Relaxed structures from a DFT study of In on Al's site at the inversion domain boundary of the type IDB* on (10-10) in AlN (P63mc)

They can include metastable forms and reference structures, such as a clean host or a free molecule. Learned potentials proposed many of the starting structures, and made any amorphous part.

A guest at one site (Al167InN168), relaxed in r2SCAN:
336
Lattice="9.3213 0 0 0 9.9579 0 0 0 37.7299" pbc="T T T"
N 0 3.05 0.847
N 3.106 3.05 0.847
N 6.214 3.051 0.831
Al 3.108 4.951 0.849
Al 6.214 4.951 0.843
Al 9.32 4.951 0.849
N 6.214 8.03 0.849
N 0 8.03 0.853
N 3.106 8.029 0.853
Al 0.001 9.929 0.855
Al 3.106 9.929 0.855
Al 6.214 9.927 0.852
N 4.661 0.559 1.75
N 7.767 0.559 1.75
Al 1.553 2.462 1.744
Al 4.667 2.459 1.728
Al 7.761 2.459 1.728
N 1.553 5.54 1.744
N 4.663 5.543 1.74
N 7.765 5.543 1.74
Al 1.553 7.44 1.748
Al 4.662 7.441 1.746
Al 7.766 7.441 1.746
N 1.553 0.563 1.754
N 1.553 3.048 3.545
N 4.677 3.051 3.508
N 7.751 3.051 3.508
Al 1.553 4.954 3.539
Al 4.665 4.951 3.532
Al 7.763 4.951 3.532
N 1.553 8.038 3.542
N 4.666 8.034 3.541
N 7.762 8.034 3.541
Al 4.663 9.932 3.548
Al 7.765 9.932 3.548
Al 1.553 9.935 3.552
N 6.214 0.564 4.448
Al 3.136 2.457 4.398
Al 6.214 2.463 4.429
Al 9.292 2.457 4.398
N 6.214 5.536 4.442
N 3.11 5.555 4.415
N 9.317 5.555 4.415
Al 3.11 7.442 4.424
Al 6.214 7.436 4.439
Al 9.318 7.442 4.424
N -0.001 0.557 4.458
N 3.107 0.557 4.458
N 3.28 3.128 6.13
N 9.148 3.128 6.13
N 6.214 3.052 6.232
Al 6.214 4.941 6.246
Al 3.146 4.993 6.215
Al 9.282 4.993 6.215
N 3.118 8 6.231
N 6.214 8.039 6.236
N 9.31 8 6.231
Al 6.214 9.924 6.248
Al 3.112 9.888 6.258
Al 9.316 9.888 6.258
N 4.659 0.539 7.123
N 7.769 0.539 7.123
Al 4.694 2.46 7.11
Al 7.734 2.46 7.11
In 1.553 2.569 7.119
N 1.553 5.494 7.105
N 4.677 5.542 7.121
N 7.751 5.542 7.121
Al 4.672 7.448 7.117
Al 7.756 7.448 7.117
Al 1.553 7.454 7.115
N 1.553 0.375 7.179
Al 4.656 0.629 9.008
Al 7.772 0.629 9.008
N 4.656 2.553 8.999
N 7.772 2.553 8.999
Al 1.553 5.61 9.002
Al 4.663 5.616 9
Al 7.764 5.616 9
N 1.553 7.522 9
N 4.664 7.536 9.001
N 7.764 7.536 9.001
Al 1.553 0.583 9.051
N 1.553 2.487 9.205
N 3.122 0.028 9.899
N 9.305 0.028 9.899
N 6.214 0.052 9.877
Al 3.129 3.132 9.922
Al 6.214 3.134 9.869
Al 9.299 3.132 9.922
N 3.11 5.023 9.875
N 6.214 5.025 9.874
N 9.318 5.023 9.875
Al 3.112 8.103 9.873
Al 6.214 8.12 9.87
Al 9.316 8.103 9.873
Al 3.113 0.641 11.689
Al 6.214 0.644 11.678
Al 9.315 0.641 11.689
N 3.124 2.539 11.71
N 6.214 2.543 11.672
N 9.304 2.539 11.71
Al -0.001 5.621 11.677
Al 3.107 5.621 11.677
Al 6.214 5.624 11.673
N -0.001 7.515 11.673
N 3.107 7.515 11.673
N 6.214 7.521 11.668
N 4.665 0.049 12.576
N 7.762 0.049 12.576
N 1.553 0.051 12.572
Al 1.553 3.125 12.579
Al 4.671 3.132 12.585
Al 7.757 3.132 12.585
N 1.553 5.027 12.567
N 4.663 5.032 12.569
N 7.765 5.032 12.569
Al 1.553 8.107 12.567
Al 4.662 8.107 12.567
Al 7.766 8.107 12.567
Al 1.553 0.642 14.366
Al 4.663 0.642 14.368
Al 7.765 0.642 14.368
N 1.553 2.541 14.372
N 4.665 2.542 14.375
N 7.762 2.542 14.375
Al 1.553 5.62 14.362
Al 4.661 5.623 14.364
Al 7.767 5.623 14.364
N 1.553 7.52 14.362
N 4.661 7.521 14.363
N 7.767 7.521 14.363
N -0.001 0.052 15.26
N 3.107 0.052 15.26
N 6.214 0.051 15.264
Al 3.108 3.132 15.263
Al 6.214 3.133 15.27
Al 9.32 3.132 15.263
N -0.001 5.032 15.257
N 3.107 5.032 15.257
N 6.214 5.033 15.26
Al 0 8.111 15.257
Al 3.107 8.111 15.257
Al 6.214 8.111 15.259
Al 0 0.644 17.053
Al 3.107 0.644 17.053
Al 6.214 0.644 17.055
N -0.001 2.544 17.055
N 3.107 2.544 17.055
N 6.214 2.543 17.06
Al 0 5.623 17.051
Al 3.107 5.623 17.051
Al 6.214 5.624 17.053
N 0 7.523 17.051
N 3.107 7.523 17.051
N 6.214 7.523 17.052
N 1.553 0.055 17.947
N 4.66 0.055 17.948
N 7.768 0.055 17.948
Al 1.553 3.134 17.948
N 1.553 5.034 17.946
N 4.66 5.034 17.947
N 7.768 5.034 17.947
Al 1.553 8.113 17.946
Al 4.66 8.113 17.947
Al 7.768 8.113 17.947
Al 4.66 3.135 17.95
Al 7.768 3.135 17.95
Al 1.553 0.646 19.74
Al 4.66 0.646 19.741
Al 7.768 0.646 19.741
N 1.553 2.546 19.741
N 4.66 2.546 19.742
N 7.768 2.546 19.742
Al 1.553 5.625 19.739
Al 4.66 5.625 19.739
Al 7.768 5.625 19.739
N 1.553 7.525 19.739
N 4.66 7.525 19.74
N 7.768 7.525 19.74
N 0 0.057 20.635
N 3.107 0.057 20.635
N 6.214 0.057 20.635
Al 0 3.137 20.635
Al 3.106 3.137 20.635
Al 6.214 3.137 20.635
N 0 5.036 20.634
N 3.107 5.036 20.634
N 6.214 5.036 20.634
Al 0 8.116 20.633
Al 3.107 8.116 20.633
Al 6.214 8.116 20.633
Al 0 0.647 22.428
Al 3.107 0.647 22.428
Al 6.214 0.647 22.428
N 0 2.548 22.428
N 3.107 2.548 22.428
N 6.214 2.548 22.428
Al 0 5.626 22.428
Al 3.107 5.626 22.428
Al 6.214 5.626 22.428
N 0 7.527 22.427
N 3.107 7.527 22.427
N 6.214 7.527 22.427
N 1.553 0.059 23.322
N 4.66 0.059 23.322
N 7.768 0.059 23.322
Al 1.553 3.142 23.317
Al 4.66 3.142 23.317
Al 7.768 3.142 23.317
N 1.553 5.038 23.321
N 4.66 5.038 23.321
N 7.768 5.038 23.321
Al 1.553 8.121 23.316
Al 4.66 8.121 23.316
Al 7.768 8.121 23.316
Al 1.553 0.653 25.12
Al 4.66 0.653 25.12
Al 7.768 0.653 25.12
N 1.553 2.543 25.112
N 4.66 2.543 25.111
N 7.768 2.543 25.111
Al 1.553 5.633 25.12
Al 4.66 5.633 25.12
Al 7.768 5.633 25.12
N 1.553 7.522 25.111
N 4.66 7.522 25.111
N 7.768 7.522 25.111
N 0 0.071 25.983
N 3.107 0.071 25.983
N 6.214 0.071 25.983
Al 0 3.13 25.978
Al 3.107 3.13 25.978
Al 6.214 3.13 25.978
N 0 5.05 25.982
N 3.107 5.05 25.982
N 6.214 5.05 25.982
Al 0 8.109 25.978
Al 3.107 8.109 25.978
Al 6.214 8.109 25.978
N 0 3.033 27.856
N 3.107 3.033 27.856
N 6.214 3.033 27.857
Al 0 4.953 27.861
Al 3.107 4.953 27.861
Al 6.214 4.953 27.861
N 0 8.012 27.857
N 3.107 8.012 27.857
N 6.214 8.012 27.857
Al 0 9.932 27.861
Al 3.107 9.932 27.861
Al 6.214 9.932 27.861
N 1.553 0.56 28.728
N 4.66 0.56 28.728
N 7.768 0.56 28.728
Al 1.553 2.45 28.718
Al 4.66 2.45 28.718
Al 7.768 2.45 28.718
N 1.553 5.539 28.727
N 4.66 5.539 28.728
N 7.768 5.539 28.728
Al 1.553 7.429 28.719
Al 4.66 7.429 28.719
Al 7.768 7.429 28.719
N 1.553 3.044 30.517
N 4.66 3.044 30.517
N 7.768 3.044 30.517
Al 1.553 4.941 30.522
Al 4.66 4.941 30.522
Al 7.768 4.941 30.522
N 1.553 8.023 30.518
N 4.66 8.023 30.518
N 7.768 8.023 30.518
Al 1.553 9.919 30.523
Al 4.66 9.92 30.523
Al 7.768 9.92 30.523
N 0 0.555 31.412
N 3.107 0.555 31.412
N 6.214 0.555 31.412
Al 0 2.456 31.41
Al 3.107 2.456 31.41
Al 6.214 2.456 31.41
N 0 5.534 31.411
N 3.107 5.534 31.411
N 6.214 5.534 31.411
Al 0 7.435 31.411
Al 3.107 7.435 31.411
Al 6.214 7.435 31.411
N 0 3.046 33.203
N 3.106 3.046 33.203
N 6.214 3.046 33.204
Al 0 4.945 33.204
Al 3.107 4.945 33.204
Al 6.214 4.945 33.205
N 0 8.025 33.205
N 3.107 8.025 33.205
N 6.214 8.025 33.205
Al 0 9.924 33.206
Al 3.107 9.924 33.206
Al 6.214 9.924 33.206
N 1.553 0.557 34.101
N 4.66 0.557 34.1
N 7.768 0.557 34.1
Al 1.553 2.457 34.098
Al 4.659 2.457 34.097
Al 7.768 2.457 34.097
N 1.553 5.537 34.099
N 4.66 5.537 34.098
N 7.768 5.537 34.098
Al 1.553 7.436 34.1
Al 4.66 7.436 34.1
Al 7.768 7.436 34.1
N 1.553 3.048 35.89
N 4.658 3.048 35.888
N 7.769 3.048 35.888
Al 1.553 4.948 35.892
Al 4.66 4.948 35.89
Al 7.768 4.948 35.89
N 1.553 8.027 35.894
N 4.66 8.027 35.893
N 7.768 8.027 35.893
Al 1.553 9.926 35.894
Al 4.66 9.926 35.893
Al 7.768 9.926 35.893
N 0 0.559 36.79
N 3.106 0.559 36.79
N 6.214 0.558 36.787
Al 0.001 2.459 36.785
Al 3.106 2.459 36.785
Al 6.214 2.458 36.776
N 0 5.539 36.786
N 3.107 5.539 36.786
N 6.214 5.54 36.782
Al 0 7.438 36.789
Al 3.107 7.438 36.789
Al 6.214 7.438 36.786

A guest at one site (Al167InN168), relaxed in r2SCAN:
336
Lattice="9.3213 0 0 0 9.9579 0 0 0 37.7299" pbc="T T T"
N 3.11 3.037 0.847
N 6.21 3.037 0.847
N 3.11 8.013 0.85
N 6.211 8.013 0.85
Al 0 9.917 0.841
Al 3.116 9.913 0.835
Al 6.205 9.913 0.835
N 0 3.034 0.853
Al 0 4.935 0.854
Al 3.109 4.936 0.851
Al 6.212 4.936 0.851
N 0 8.015 0.851
N 1.568 0.545 1.715
N 4.66 0.545 1.746
N 7.753 0.545 1.715
Al 1.559 2.444 1.741
Al 4.66 2.446 1.748
Al 7.762 2.444 1.741
N 1.555 5.526 1.747
N 7.765 5.526 1.747
Al 1.555 7.424 1.742
Al 4.66 7.423 1.75
Al 7.766 7.424 1.742
N 4.66 5.524 1.754
N 1.571 3.042 3.534
N 4.66 3.031 3.544
N 7.75 3.042 3.534
Al 1.565 4.93 3.539
Al 4.66 4.934 3.549
Al 7.755 4.93 3.539
N 1.55 8.009 3.542
N 4.66 8.015 3.546
N 7.771 8.009 3.542
Al 1.568 9.914 3.5
Al 4.66 9.915 3.543
Al 7.752 9.914 3.5
N 0 0.608 4.256
N 3.103 0.537 4.445
N 6.217 0.537 4.445
Al 3.108 2.44 4.441
Al 6.212 2.44 4.441
Al 0 2.478 4.407
N 0 5.479 4.432
N 3.108 5.527 4.448
N 6.212 5.527 4.448
Al 0 7.368 4.413
Al 3.106 7.423 4.438
Al 6.215 7.423 4.438
N 0 3.013 6.241
N 3.123 3.05 6.232
N 6.197 3.05 6.232
Al 3.121 4.927 6.249
Al 6.199 4.927 6.249
N 0 7.807 6.235
N 3.101 8.012 6.239
N 6.219 8.012 6.239
Al 0 4.92 6.253
In 0 9.913 6.254
Al 3.137 9.907 6.255
Al 6.184 9.907 6.255
N 4.66 0.531 7.128
Al 4.66 2.449 7.115
Al 1.582 2.501 7.142
Al 7.738 2.501 7.142
N 1.566 5.458 7.141
N 4.66 5.525 7.127
N 7.754 5.458 7.141
Al 1.574 7.368 7.118
Al 4.66 7.44 7.115
Al 7.747 7.368 7.118
N 1.713 0.608 7.21
N 7.608 0.608 7.21
Al 4.66 0.636 9.011
N 1.553 2.599 9.029
N 4.66 2.559 9
N 7.768 2.599 9.029
Al 1.557 5.599 9.022
Al 4.66 5.629 9.009
Al 7.763 5.599 9.022
N 1.557 7.526 8.993
N 4.66 7.55 8.996
N 7.764 7.526 8.993
Al 1.578 0.678 9.053
Al 7.742 0.678 9.053
N 0 0.066 9.872
N 3.117 0.059 9.907
N 6.204 0.059 9.907
Al 0 3.162 9.892
Al 3.117 3.154 9.882
Al 6.203 3.154 9.882
N 0 5.046 9.894
N 3.117 5.041 9.89
N 6.203 5.041 9.89
Al 0 8.123 9.853
Al 3.105 8.126 9.867
Al 6.216 8.126 9.867
Al 0 0.657 11.68
Al 3.113 0.66 11.693
Al 6.207 0.66 11.693
N 0 2.555 11.683
N 3.11 2.558 11.68
N 6.21 2.558 11.68
Al 0 5.647 11.683
Al 3.109 5.641 11.682
Al 6.211 5.641 11.682
N 0 7.544 11.664
N 3.107 7.536 11.67
N 6.214 7.536 11.67
N 1.553 0.068 12.572
N 4.66 0.066 12.585
N 7.767 0.068 12.572
Al 1.554 3.146 12.571
Al 4.66 3.148 12.577
Al 7.766 3.146 12.571
N 1.553 5.048 12.57
N 4.66 5.048 12.575
N 7.767 5.048 12.57
Al 1.553 8.126 12.564
Al 4.66 8.124 12.568
Al 7.767 8.126 12.564
Al 1.553 0.658 14.366
Al 4.66 0.658 14.373
Al 7.768 0.658 14.366
N 1.554 2.557 14.365
N 4.66 2.557 14.369
N 7.767 2.557 14.365
Al 1.553 5.637 14.364
Al 4.66 5.637 14.367
Al 7.767 5.637 14.364
N 1.553 7.536 14.36
N 4.66 7.535 14.363
N 7.768 7.536 14.36
N 0 0.067 15.259
N 3.105 0.067 15.261
N 6.215 0.067 15.261
Al 0 3.147 15.259
Al 3.106 3.147 15.261
Al 6.214 3.147 15.261
N 0 5.046 15.258
N 3.106 5.046 15.259
N 6.214 5.046 15.259
Al 0 8.125 15.256
Al 3.106 8.125 15.257
Al 6.214 8.125 15.257
N 0 7.535 17.049
Al 0 0.656 17.052
Al 3.106 0.656 17.053
Al 6.215 0.656 17.053
N 0 2.556 17.052
N 3.106 2.556 17.053
N 6.214 2.556 17.053
Al 0 5.635 17.051
Al 3.106 5.636 17.052
Al 6.214 5.636 17.052
N 3.106 7.535 17.05
N 6.214 7.535 17.05
N 1.553 0.066 17.947
N 4.66 0.066 17.946
N 7.768 0.066 17.947
Al 1.553 3.146 17.947
Al 4.66 3.146 17.947
Al 7.768 3.146 17.947
N 1.553 5.045 17.946
N 4.66 5.045 17.946
N 7.768 5.045 17.946
Al 1.553 8.124 17.945
Al 4.66 8.124 17.945
Al 7.768 8.124 17.945
Al 1.553 0.655 19.739
Al 4.66 0.655 19.739
Al 7.768 0.655 19.739
N 1.553 2.555 19.739
N 4.66 2.555 19.739
N 7.768 2.555 19.739
Al 1.553 5.634 19.739
Al 4.66 5.634 19.739
Al 7.767 5.634 19.739
N 1.553 7.534 19.738
N 4.66 7.534 19.738
N 7.767 7.534 19.738
N 0 0.065 20.633
N 3.107 0.065 20.633
N 6.214 0.065 20.633
Al 0 3.145 20.633
Al 3.107 3.145 20.633
Al 6.214 3.145 20.633
N 0 5.044 20.633
N 3.107 5.044 20.633
N 6.214 5.044 20.633
Al 0 8.124 20.632
Al 3.107 8.124 20.632
Al 6.214 8.124 20.632
Al 0 0.653 22.427
Al 3.107 0.653 22.427
Al 6.214 0.653 22.427
N 0 2.553 22.426
N 3.107 2.553 22.426
N 6.214 2.553 22.426
Al 0 5.632 22.427
Al 3.107 5.632 22.427
Al 6.214 5.632 22.427
N 0 7.532 22.425
N 3.107 7.532 22.425
N 6.214 7.532 22.425
N 1.553 0.064 23.32
N 4.66 0.064 23.32
N 7.767 0.064 23.32
Al 1.553 3.146 23.315
Al 4.66 3.146 23.315
Al 7.767 3.146 23.315
N 1.553 5.043 23.32
N 4.66 5.043 23.32
N 7.767 5.043 23.32
Al 1.553 8.125 23.315
Al 4.66 8.125 23.315
Al 7.767 8.125 23.315
Al 1.553 0.656 25.119
Al 4.66 0.656 25.119
Al 7.767 0.656 25.119
N 1.553 2.545 25.11
N 4.66 2.545 25.11
N 7.767 2.545 25.11
Al 1.553 5.634 25.119
Al 4.66 5.634 25.119
Al 7.767 5.634 25.119
N 1.553 7.524 25.109
N 4.66 7.524 25.109
N 7.767 7.524 25.109
N 0 0.072 25.981
N 3.107 0.072 25.981
N 6.214 0.072 25.981
Al 0 3.131 25.976
Al 3.107 3.131 25.976
Al 6.214 3.131 25.976
N 0 5.051 25.981
N 3.107 5.051 25.982
N 6.214 5.051 25.982
Al 0 8.109 25.976
Al 3.107 8.109 25.976
Al 6.214 8.109 25.976
N 0 3.031 27.855
N 3.107 3.031 27.855
N 6.214 3.031 27.855
Al 0 4.951 27.86
Al 3.107 4.951 27.861
Al 6.214 4.951 27.861
N 0 8.01 27.855
N 3.107 8.01 27.855
N 6.214 8.01 27.855
Al 0 9.93 27.86
Al 3.107 9.93 27.86
Al 6.214 9.93 27.86
N 1.553 0.558 28.726
N 4.66 0.558 28.726
N 7.767 0.558 28.726
Al 1.553 2.447 28.717
Al 4.66 2.447 28.717
Al 7.767 2.447 28.717
N 1.553 5.537 28.727
N 4.66 5.537 28.727
N 7.767 5.537 28.727
Al 1.553 7.426 28.717
Al 4.66 7.426 28.717
Al 7.767 7.426 28.717
N 1.553 3.039 30.516
N 4.66 3.039 30.516
N 7.768 3.039 30.516
Al 1.553 4.936 30.522
Al 4.66 4.936 30.522
Al 7.768 4.936 30.522
N 1.553 8.018 30.516
N 4.66 8.018 30.516
N 7.768 8.018 30.516
Al 1.553 9.915 30.52
Al 4.66 9.915 30.521
Al 7.768 9.915 30.52
N 0 0.55 31.41
N 3.106 0.55 31.409
N 6.214 0.55 31.409
Al 0 2.45 31.41
Al 3.106 2.45 31.409
Al 6.214 2.45 31.409
N 0 5.528 31.412
N 3.107 5.528 31.411
N 6.214 5.528 31.411
Al 0 7.429 31.41
Al 3.107 7.429 31.409
Al 6.214 7.429 31.409
N 0 3.038 33.204
N 3.106 3.038 33.203
N 6.214 3.038 33.203
Al 0 4.937 33.205
Al 3.106 4.937 33.204
Al 6.214 4.937 33.204
N 0 8.017 33.204
N 3.106 8.017 33.203
N 6.214 8.017 33.203
Al 0 9.916 33.203
Al 3.106 9.916 33.201
Al 6.214 9.916 33.201
N 1.553 0.548 34.096
N 4.66 0.549 34.092
N 7.767 0.548 34.096
Al 1.553 2.448 34.098
Al 4.66 2.448 34.096
Al 7.767 2.448 34.098
N 1.553 5.527 34.1
N 4.66 5.527 34.098
N 7.767 5.527 34.1
Al 1.553 7.427 34.099
Al 4.66 7.426 34.097
Al 7.767 7.427 34.099
N 1.553 3.037 35.892
N 4.66 3.038 35.888
N 7.767 3.037 35.892
Al 1.553 4.936 35.893
Al 4.66 4.936 35.891
Al 7.767 4.936 35.893
N 1.554 8.015 35.892
N 4.66 8.015 35.889
N 7.767 8.015 35.892
Al 1.554 9.916 35.888
Al 4.66 9.914 35.881
Al 7.767 9.916 35.888
N 0 0.547 36.78
N 3.111 0.547 36.777
N 6.209 0.547 36.777
Al 0 2.447 36.787
Al 3.109 2.447 36.785
Al 6.212 2.447 36.785
N 0 5.525 36.79
N 3.108 5.526 36.788
N 6.213 5.526 36.788
Al 0 7.425 36.787
Al 3.108 7.424 36.786
Al 6.213 7.424 36.786

A guest at one site (Al167InN168), relaxed in r2SCAN:
336
Lattice="9.3213 0 0 0 9.9579 0 0 0 37.7299" pbc="T T T"
N 3.122 3.044 0.821
N 6.198 3.044 0.821
Al 3.11 4.942 0.846
Al 6.21 4.942 0.846
N -0.001 3.038 0.854
Al -0.001 4.942 0.852
N -0.001 8.028 0.854
N 3.11 8.025 0.851
N 6.209 8.025 0.851
Al -0.001 9.925 0.858
Al 3.11 9.923 0.852
Al 6.21 9.923 0.852
Al 1.58 2.455 1.717
Al 4.66 2.459 1.744
Al 7.739 2.455 1.717
N 1.555 5.542 1.733
N 7.765 5.542 1.733
Al 1.556 7.429 1.739
Al 7.764 7.429 1.739
N 1.556 0.55 1.76
N 4.66 0.557 1.755
N 7.764 0.55 1.76
N 4.66 5.531 1.755
Al 4.66 7.433 1.754
N 4.66 3.043 3.544
N 1.708 3.111 3.455
N 7.612 3.111 3.455
Al 1.581 4.983 3.536
Al 7.739 4.983 3.536
N 1.566 7.979 3.543
N 4.66 8.029 3.549
N 7.753 7.979 3.543
Al 1.572 9.869 3.543
Al 7.748 9.869 3.543
Al 4.66 4.942 3.554
Al 4.66 9.926 3.551
Al 3.135 2.45 4.44
Al 6.185 2.45 4.44
Al -0.001 7.426 4.45
N -0.001 0.342 4.459
N 3.102 0.549 4.452
N 6.218 0.549 4.452
In -0.001 2.454 4.458
N -0.001 5.507 4.455
N 3.121 5.543 4.462
N 6.199 5.543 4.462
Al 3.119 7.428 4.453
Al 6.201 7.428 4.453
N 3.102 3.045 6.247
N 6.217 3.045 6.247
N 3.109 8.035 6.249
N 6.21 8.035 6.249
Al 3.108 4.94 6.257
Al 6.211 4.94 6.257
Al -0.001 4.98 6.296
N -0.001 7.987 6.268
Al -0.001 9.867 6.288
Al 3.105 9.923 6.259
Al 6.215 9.923 6.259
N -0.001 3.12 6.452
N 1.549 0.541 7.133
N 4.66 0.548 7.125
N 7.77 0.541 7.133
Al 4.66 2.467 7.123
N 1.572 5.536 7.135
N 4.66 5.519 7.128
N 7.748 5.536 7.135
Al 1.566 7.441 7.131
Al 4.66 7.442 7.121
Al 7.754 7.441 7.131
Al 1.57 2.468 7.171
Al 7.749 2.468 7.171
Al 1.555 0.629 9.021
Al 4.66 0.64 9.008
Al 7.765 0.629 9.021
N 1.566 2.545 9.04
N 7.754 2.545 9.04
N 4.66 2.561 9.005
Al 1.557 5.621 9.014
Al 4.66 5.616 9.008
Al 7.762 5.621 9.014
N 1.555 7.543 9.011
N 4.66 7.536 9.002
N 7.765 7.543 9.011
N -0.001 0.049 9.884
N 3.112 0.049 9.882
N 6.208 0.049 9.882
Al -0.001 3.138 9.875
Al 3.113 3.141 9.885
Al 6.207 3.141 9.885
N -0.001 5.03 9.875
N 3.109 5.032 9.883
N 6.211 5.032 9.883
Al -0.001 8.119 9.874
Al 3.11 8.12 9.873
Al 6.209 8.12 9.873
Al -0.001 0.653 11.679
Al 3.108 0.651 11.678
Al 6.211 0.651 11.678
N -0.001 2.55 11.677
N 3.111 2.548 11.681
N 6.209 2.548 11.681
Al -0.001 5.628 11.675
Al 3.107 5.631 11.678
Al 6.212 5.631 11.678
N -0.001 7.526 11.672
N 3.108 7.528 11.672
N 6.212 7.528 11.672
N 1.553 0.059 12.567
N 4.66 0.058 12.57
N 7.766 0.059 12.567
Al 1.553 3.137 12.568
Al 4.66 3.138 12.575
Al 7.766 3.137 12.568
N 1.553 5.038 12.566
N 4.66 5.039 12.57
N 7.767 5.038 12.566
Al 1.553 8.116 12.565
Al 4.66 8.116 12.568
Al 7.767 8.116 12.565
Al 1.553 0.65 14.361
Al 4.66 0.649 14.363
Al 7.767 0.65 14.361
N 1.553 2.549 14.362
N 4.66 2.549 14.366
N 7.767 2.549 14.362
Al 1.553 5.629 14.36
Al 4.66 5.629 14.363
Al 7.767 5.629 14.36
N 1.553 7.528 14.36
N 4.66 7.528 14.362
N 7.767 7.528 14.36
N -0.001 0.06 15.255
N 3.106 0.059 15.256
N 6.214 0.059 15.256
Al -0.001 3.139 15.256
Al 3.106 3.139 15.258
Al 6.214 3.139 15.258
N -0.001 5.039 15.255
N 3.106 5.039 15.256
N 6.214 5.039 15.256
Al -0.001 8.118 15.255
Al 3.106 8.118 15.256
Al 6.214 8.118 15.256
Al -0.001 0.65 17.048
Al 3.106 0.65 17.048
Al 6.214 0.65 17.048
N -0.001 2.55 17.049
N 3.106 2.55 17.05
N 6.214 2.55 17.05
Al -0.001 5.629 17.048
Al 3.106 5.629 17.048
Al 6.214 5.629 17.048
N -0.001 7.529 17.048
N 3.106 7.529 17.048
N 6.213 7.529 17.048
N 1.552 0.06 17.943
N 4.66 0.06 17.943
N 7.767 0.06 17.943
Al 1.552 3.14 17.944
Al 4.66 3.14 17.944
Al 7.767 3.14 17.944
N 1.552 5.039 17.943
N 4.66 5.039 17.943
N 7.767 5.039 17.943
Al 1.552 8.119 17.943
Al 4.66 8.119 17.943
Al 7.767 8.119 17.943
Al 1.553 0.651 19.736
Al 4.66 0.651 19.736
Al 7.767 0.651 19.736
N 1.553 2.55 19.736
N 4.66 2.55 19.736
N 7.767 2.55 19.736
Al 1.553 5.63 19.736
Al 4.66 5.63 19.736
Al 7.767 5.63 19.736
N 1.553 7.529 19.736
N 4.66 7.529 19.736
N 7.767 7.529 19.736
N -0.001 0.061 20.63
N 3.106 0.061 20.63
N 6.213 0.061 20.63
Al -0.001 3.141 20.63
Al 3.106 3.141 20.63
Al 6.213 3.141 20.63
N -0.001 5.04 20.63
N 3.106 5.04 20.63
N 6.213 5.04 20.63
Al -0.001 8.12 20.63
Al 3.106 8.12 20.63
Al 6.213 8.12 20.63
Al -0.001 0.65 22.424
Al 3.106 0.65 22.424
Al 6.213 0.65 22.424
N -0.001 2.551 22.423
N 3.106 2.551 22.423
N 6.213 2.551 22.423
Al -0.001 5.629 22.424
Al 3.106 5.629 22.424
Al 6.213 5.629 22.424
N -0.001 7.53 22.423
N 3.106 7.53 22.423
N 6.213 7.53 22.423
N 1.553 0.062 23.318
N 4.66 0.062 23.318
N 7.767 0.062 23.318
Al 1.553 3.144 23.312
Al 4.66 3.144 23.312
Al 7.767 3.144 23.312
N 1.553 5.041 23.317
N 4.66 5.041 23.317
N 7.767 5.041 23.317
Al 1.553 8.123 23.312
Al 4.66 8.123 23.312
Al 7.767 8.123 23.312
Al 1.553 0.655 25.117
Al 4.66 0.655 25.117
Al 7.767 0.655 25.117
N 1.553 2.544 25.107
N 4.66 2.544 25.107
N 7.767 2.544 25.107
Al 1.553 5.634 25.117
Al 4.66 5.634 25.117
Al 7.767 5.634 25.117
N 1.553 7.523 25.107
N 4.66 7.523 25.107
N 7.767 7.523 25.107
N -0.001 0.071 25.979
N 3.106 0.071 25.979
N 6.213 0.071 25.979
Al -0.001 3.13 25.973
Al 3.106 3.13 25.974
Al 6.213 3.13 25.974
N -0.001 5.051 25.979
N 3.106 5.051 25.979
N 6.213 5.051 25.979
Al -0.001 8.109 25.974
Al 3.106 8.109 25.974
Al 6.213 8.109 25.974
N -0.001 3.032 27.852
N 3.106 3.032 27.853
N 6.213 3.032 27.853
Al -0.001 4.952 27.858
Al 3.106 4.952 27.858
Al 6.213 4.952 27.858
N -0.001 8.011 27.853
N 3.106 8.011 27.853
N 6.213 8.011 27.853
Al -0.001 9.931 27.858
Al 3.106 9.931 27.858
Al 6.213 9.931 27.858
N 1.553 0.559 28.725
N 4.66 0.559 28.725
N 7.767 0.559 28.725
Al 1.552 2.449 28.714
Al 4.66 2.449 28.715
Al 7.767 2.449 28.714
N 1.553 5.539 28.724
N 4.66 5.539 28.725
N 7.767 5.539 28.724
Al 1.553 7.428 28.716
Al 4.66 7.428 28.716
Al 7.767 7.428 28.716
N 1.552 3.042 30.513
N 4.66 3.042 30.514
N 7.767 3.042 30.513
Al 1.552 4.939 30.519
Al 4.66 4.939 30.519
Al 7.767 4.939 30.519
N 1.552 8.021 30.515
N 4.66 8.021 30.515
N 7.767 8.021 30.515
Al 1.552 9.918 30.52
Al 4.66 9.918 30.52
Al 7.767 9.918 30.52
N -0.001 0.553 31.41
N 3.106 0.553 31.409
N 6.214 0.553 31.409
Al -0.001 2.454 31.407
Al 3.105 2.454 31.406
Al 6.214 2.454 31.406
N -0.001 5.532 31.41
N 3.106 5.532 31.408
N 6.214 5.532 31.408
Al -0.001 7.433 31.409
Al 3.106 7.433 31.408
Al 6.214 7.433 31.408
N -0.001 3.043 33.2
N 3.104 3.043 33.198
N 6.215 3.043 33.198
Al -0.001 4.942 33.203
Al 3.106 4.942 33.202
Al 6.214 4.942 33.202
N -0.001 8.022 33.204
N 3.105 8.022 33.203
N 6.214 8.022 33.203
Al -0.001 9.921 33.204
Al 3.105 9.921 33.203
Al 6.214 9.921 33.203
N 1.552 0.553 34.099
N 4.66 0.553 34.096
N 7.767 0.553 34.099
Al 1.552 2.453 34.095
Al 4.66 2.453 34.087
Al 7.768 2.453 34.095
N 1.553 5.533 34.098
N 4.66 5.534 34.094
N 7.767 5.533 34.098
Al 1.553 7.432 34.099
Al 4.66 7.433 34.096
Al 7.767 7.432 34.099
N 1.552 3.043 35.888
N 4.66 3.044 35.873
N 7.768 3.043 35.888
Al 1.553 4.944 35.891
Al 4.66 4.944 35.886
Al 7.766 4.944 35.891
N 1.552 8.022 35.893
N 4.66 8.023 35.889
N 7.767 8.022 35.893
Al 1.552 9.922 35.893
Al 4.66 9.92 35.889
Al 7.768 9.922 35.893
N -0.001 0.555 36.792
N 3.107 0.553 36.787
N 6.212 0.553 36.787
Al -0.001 2.455 36.785
Al 3.113 2.453 36.77
Al 6.207 2.453 36.77
N -0.001 5.532 36.787
N 3.109 5.535 36.783
N 6.211 5.535 36.783
Al -0.001 7.433 36.79
Al 3.108 7.434 36.787
Al 6.212 7.434 36.787
